Relaxed surfaces of LuRb3Ge2O7 (P63/mmc)

Miller indices refer to the conventional cell with roughly a = 6.0 Å, c = 14.6 Å. A slab's termination, or an adsorbate's site, needn't be the most stable one. Unless it was free, the lattice is the bulk crystal's, which may come from another functional.

A (0001) slab (8 Ge, 4 Lu, 28 O and 12 Rb atoms), relaxed in r2SCAN with the first 24 atoms held:
52
Lattice="5.952 0 0 0 10.3092 0 0 0 30.4951" pbc="T T F"
O 0 1.778 12.927
O 1.436 4.266 12.927
O 4.516 4.266 12.927
O 2.976 6.932 12.927
O 1.54 9.42 12.927
O 4.412 9.42 12.927
Rb 2.976 1.718 12.987
Rb 0 6.873 12.987
Ge 0 3.436 13.461
Ge 2.976 8.591 13.461
Rb 0 0 15.248
O 0 3.436 15.248
Rb 2.976 5.155 15.248
O 2.976 8.591 15.248
Ge 0 3.436 17.034
Ge 2.976 8.591 17.034
Rb 2.976 1.718 17.508
Rb 0 6.873 17.508
O 0 1.778 17.569
O 1.436 4.266 17.569
O 4.516 4.266 17.569
O 2.976 6.932 17.569
O 1.54 9.42 17.569
O 4.412 9.42 17.569
Rb 0 0.612 7.9
O 2.976 1.45 7.978
Ge 2.976 1.726 9.668
O 0 8.655 9.908
Ge 0 6.964 10
Rb 2.976 8.756 10.029
Rb 0 3.462 10.066
O 1.445 6.129 10.246
O 4.507 6.129 10.246
O 2.976 3.378 10.328
O 1.536 0.955 10.388
O 4.416 0.955 10.388
Lu 0 0.107 11.601
Lu 2.976 5.081 11.585
Lu 2.976 5.262 18.894
Lu 0 10.236 18.91
O 1.44 6.11 20.107
O 4.512 6.11 20.107
O 1.531 0.974 20.249
O 4.421 0.974 20.249
O 0 8.533 20.167
Rb 2.976 8.617 20.429
Ge 2.976 1.809 20.496
Rb 0 3.601 20.466
O 2.976 3.5 20.587
Ge 0 6.881 20.827
O 0 6.604 22.517
Rb 2.976 5.766 22.595

A (0001) slab (4 Ge, 2 Lu, 14 O and 6 Rb atoms), relaxed in r2SCAN with the first 9 atoms held:
26
Lattice="5.952 0 0 -2.976 5.1546 0 0 0 28.7085" pbc="T T F"
Ge 2.976 1.718 11.674
Rb 0 0 13.461
O 2.976 1.718 13.461
Ge 2.976 1.718 15.248
Rb 0 3.436 15.721
O 1.54 0.889 15.782
O 4.412 0.889 15.782
O 2.976 3.377 15.782
Lu 0 0 17.11
Rb 2.976 1.718 8.083
O 0 1.744 8.459
O -1.465 4.282 8.459
O 1.465 4.282 8.459
Ge 0 3.436 8.597
Lu 0 0 9.879
O 1.541 0.89 11.124
O 4.411 0.89 11.124
O 2.976 3.375 11.124
Rb 0 3.436 12.015
O 0 1.791 18.331
O -1.425 4.259 18.331
O 1.425 4.259 18.331
Rb 2.976 1.718 18.632
Ge 0 3.436 19
Rb 0 0 20.71
O 0 3.436 20.724

A (10-14) slab (16 Ge, 8 Lu, 56 O and 24 Rb atoms), relaxed in r2SCAN with the first 42 atoms held:
104
Lattice="5.952 0 0 0 25.2614 0 0 0 27.5961" pbc="T T F"
O 1.54 2.724 11.739
O 4.412 2.724 11.739
Ge 2.976 1.738 11.782
Ge 0 20.728 11.843
Rb 2.976 14.642 12.168
Lu 0 4.216 12.309
Rb 2.976 10.532 12.309
O 0 14.629 12.252
Lu 0 16.847 12.309
Rb 2.976 23.162 12.309
O 0 19.065 12.366
Rb 2.976 19.052 12.45
Ge 2.976 6.695 12.836
Ge 0 12.966 12.775
O 1.54 5.709 12.879
O 4.412 5.709 12.879
Rb 0 0.609 13.161
O 2.976 0.693 13.176
O 0 21.76 13.302
O 1.436 12.598 13.69
O 4.516 12.598 13.69
O 1.54 16.889 13.906
O 4.412 16.889 13.906
O 2.976 7.727 14.294
O 0 3.532 14.42
Rb 2.976 3.616 14.435
O 1.436 23.778 14.717
O 4.516 23.778 14.717
Ge 2.976 16.52 14.822
Ge 0 22.792 14.76
Rb 0 10.435 15.146
O 2.976 10.422 15.231
Lu 2.976 0.009 15.287
Rb 0 6.324 15.287
Lu 2.976 12.64 15.287
O 2.976 14.858 15.344
Rb 0 18.955 15.287
Rb 0 14.844 15.428
Ge 0 2.487 15.814
Ge 2.976 8.759 15.753
O 1.436 1.502 15.857
O 4.516 1.502 15.857
Rb 0 23.4 7.533
O 1.509 0.066 8.113
O 4.443 0.066 8.113
Rb 2.976 12.715 8.375
O 2.976 15.822 8.605
O 1.502 7.055 8.759
O 4.45 7.055 8.759
O 0 12.356 8.76
Ge 2.976 24.894 8.84
Ge 0 6.395 9.146
Rb 0 15.077 9.121
Rb 0 18.711 9.141
O 2.976 18.893 9.122
O 2.976 23.038 9.06
Rb 0 1.844 9.235
Lu 2.976 8.543 9.517
Lu 2.976 21.044 9.593
Ge 2.976 17.144 9.72
O 1.439 9.993 9.805
O 4.513 9.993 9.805
Ge 0 11.03 9.841
Rb 2.976 4.625 9.954
O 0 4.99 10.106
O 2.976 0.443 10.539
O 1.537 17.026 10.752
O 4.415 17.026 10.752
O 1.42 21.076 10.918
O 4.532 21.076 10.918
O 2.976 7.821 11.49
O 0 11.612 11.565
Rb 0 8.277 11.899
Rb 2.976 21.21 15.697
O 2.976 17.875 16.031
O 0 21.666 16.106
O 1.556 8.411 16.678
O 4.396 8.411 16.678
O 1.439 12.461 16.844
O 4.513 12.461 16.844
O 0 3.782 17.058
O 2.976 24.496 17.49
Rb 0 24.862 17.642
Ge 2.976 18.457 17.755
O 1.537 19.494 17.792
O 4.415 19.494 17.792
Ge 0 12.343 17.876
Lu 0 8.443 18.004
Lu 0 20.944 18.079
Rb 2.976 2.382 18.362
Ge 2.976 23.092 18.45
O 0 6.449 18.536
O 0 10.594 18.474
Rb 2.976 10.776 18.455
Rb 2.976 14.41 18.476
Ge 0 4.592 18.756
O 2.976 17.131 18.836
O 1.474 22.431 18.837
O 4.478 22.431 18.837
O 0 13.665 18.991
Rb 0 16.772 19.222
O 1.467 4.159 19.483
O 4.485 4.159 19.483
Rb 2.976 6.086 20.063

A (11-20) slab (16 Ge, 8 Lu, 56 O and 24 Rb atoms), relaxed in r2SCAN with the first 44 atoms held:
104
Lattice="10.3092 0 0 0 14.5951 0 0 0 27.7009" pbc="T T F"
Lu 5.155 0 12.362
O 6.932 1.328 12.362
Rb 1.718 1.389 12.362
Ge 8.591 1.862 12.362
Rb 5.155 3.649 12.362
O 8.591 3.649 12.362
Ge 8.591 5.435 12.362
Rb 1.718 5.909 12.362
O 6.932 5.97 12.362
Lu 5.155 7.298 12.362
O 3.377 8.625 12.362
Rb 8.591 8.686 12.362
Ge 1.718 9.16 12.362
O 1.718 10.946 12.362
Rb 5.155 10.946 12.362
Ge 1.718 12.733 12.362
Rb 8.591 13.207 12.362
O 3.377 13.267 12.362
O 9.42 1.328 13.799
O 9.42 5.97 13.799
O 0.889 8.625 13.799
O 0.889 13.267 13.799
O 4.266 1.328 13.902
O 4.266 5.97 13.902
O 6.043 8.625 13.902
O 6.043 13.267 13.902
Lu 0 0 15.338
O 1.778 1.328 15.338
Rb 6.873 1.389 15.338
Ge 3.436 1.862 15.338
Rb 0 3.649 15.338
O 3.436 3.649 15.338
Ge 3.436 5.435 15.338
Rb 6.873 5.909 15.338
O 1.778 5.97 15.338
Lu 0 7.298 15.338
O 8.531 8.625 15.338
Rb 3.436 8.686 15.338
Ge 6.873 9.16 15.338
Rb 0 10.946 15.338
O 6.873 10.946 15.338
Ge 6.873 12.733 15.338
Rb 3.436 13.207 15.338
O 8.531 13.267 15.338
O 4.196 1.716 8.054
O 4.196 5.582 8.054
O 6.113 9.013 8.054
O 6.113 12.879 8.054
Rb 6.596 1.128 8.841
Rb 6.596 6.169 8.841
Rb 3.713 8.426 8.841
Rb 3.713 13.467 8.841
O 1.654 1.214 9.302
Rb 0.169 3.649 9.302
O 1.654 6.084 9.302
O 8.655 8.511 9.302
Rb 10.14 10.946 9.302
O 8.655 13.381 9.302
Ge 3.292 1.972 9.453
Ge 3.292 5.326 9.453
Ge 7.017 9.269 9.453
Ge 7.017 12.624 9.453
Lu 0 0 9.71
Lu 0 7.298 9.71
O 2.838 3.649 10.016
O 7.472 10.946 10.016
O 4.107 1.267 10.865
O 9.431 1.413 10.894
O 9.431 5.885 10.894
O 4.107 6.03 10.865
O 6.202 8.565 10.865
O 0.878 8.71 10.894
O 0.878 13.182 10.894
O 6.202 13.328 10.865
O 9.261 1.267 16.836
O 4.277 1.413 16.807
O 4.277 5.885 16.807
O 9.261 6.03 16.836
O 1.048 8.565 16.836
O 6.032 8.71 16.807
O 6.032 13.182 16.807
O 1.048 13.328 16.836
O 7.992 3.649 17.685
O 2.317 10.946 17.685
Lu 5.155 0 17.99
Lu 5.155 7.298 17.99
Ge 8.447 1.972 18.248
Ge 8.447 5.326 18.248
Ge 1.862 9.269 18.248
Ge 1.862 12.624 18.248
O 6.809 1.214 18.399
Rb 5.323 3.649 18.399
O 6.809 6.084 18.399
O 3.5 8.511 18.399
Rb 4.986 10.946 18.399
O 3.5 13.381 18.399
Rb 1.442 1.128 18.859
Rb 1.442 6.169 18.859
Rb 8.867 8.426 18.859
Rb 8.867 13.467 18.859
O 9.351 1.716 19.647
O 9.351 5.582 19.647
O 0.959 9.013 19.647
O 0.959 12.879 19.647

A (10-11) slab (12 Ge, 6 Lu, 42 O and 18 Rb atoms), relaxed in r2SCAN with the first 26 atoms held:
78
Lattice="5.952 0 0 2.976 15.4786 0 0 0 29.6711" pbc="T T F"
O 2.976 5.824 12.846
Rb 5.952 5.902 12.81
Lu 2.976 12.046 13.158
Rb 2.976 2.711 13.506
O 5.952 2.788 13.47
Rb 5.952 10.164 14.316
Rb 5.952 0.007 14.373
O 2.976 10.201 14.392
O 4.516 13.002 14.438
O 7.388 13.002 14.438
Ge 2.976 5.776 14.588
O 1.54 4.996 15.192
O 4.412 4.996 15.192
O 2.976 7.461 15.183
Ge 5.952 13.229 15.398
Lu 5.952 3.448 15.588
Ge 2.976 9.145 15.778
O 1.54 1.9 15.984
O 4.412 1.9 15.984
O 5.952 14.914 15.993
Ge 2.976 1.12 16.588
O 4.412 9.373 16.738
O 7.492 9.373 16.738
Rb 5.952 6.888 16.803
O 5.952 12.173 16.784
Rb 2.976 12.21 16.861
Rb 2.976 7.052 7.721
O 5.952 7.984 8.076
O 2.976 4.534 8.636
Rb 5.952 4.532 8.617
Lu 5.952 13.604 8.754
Rb 2.976 1.963 9.408
Rb 2.976 10.79 9.391
O 5.952 11.692 9.398
O 4.389 14.598 9.519
O 7.516 14.598 9.519
Ge 5.952 7.591 9.742
O 1.434 6.743 10.289
O 4.518 6.743 10.289
Ge 2.976 14.936 10.539
Lu 2.976 5.165 10.608
O 5.952 9.076 10.842
O 5.952 1.154 10.962
Ge 5.952 10.817 10.975
O 1.443 3.567 11.11
O 4.509 3.567 11.11
Ge 5.952 2.841 11.722
O 4.491 11.271 11.776
O 7.413 11.271 11.776
O 2.976 13.966 11.954
Rb 2.976 8.444 12.069
Rb 5.952 14.017 12.234
O 5.952 3.857 17.731
Rb 2.976 4.307 17.775
Lu 5.952 10.28 18.083
Rb 5.952 1.019 18.235
O 2.976 1.042 18.323
O 5.952 8.494 19.21
O 2.976 13.796 19.158
Rb 5.952 13.765 19.189
Rb 2.976 8.61 19.432
Ge 5.952 3.956 19.496
O 4.409 11.264 19.498
O 7.495 11.264 19.498
O 5.952 5.723 19.675
Ge 2.976 12.135 19.945
O 1.473 3.225 20.114
O 4.479 3.225 20.114
Lu 2.976 1.641 20.323
Ge 5.952 7.308 20.553
Ge 2.976 14.695 20.812
O 1.457 0.124 20.879
O 4.495 0.124 20.879
O 4.524 7.551 21.476
O 7.38 7.551 21.476
O 2.976 13.005 21.537
Rb 2.976 5.4 21.854
Rb 5.952 10.172 21.877
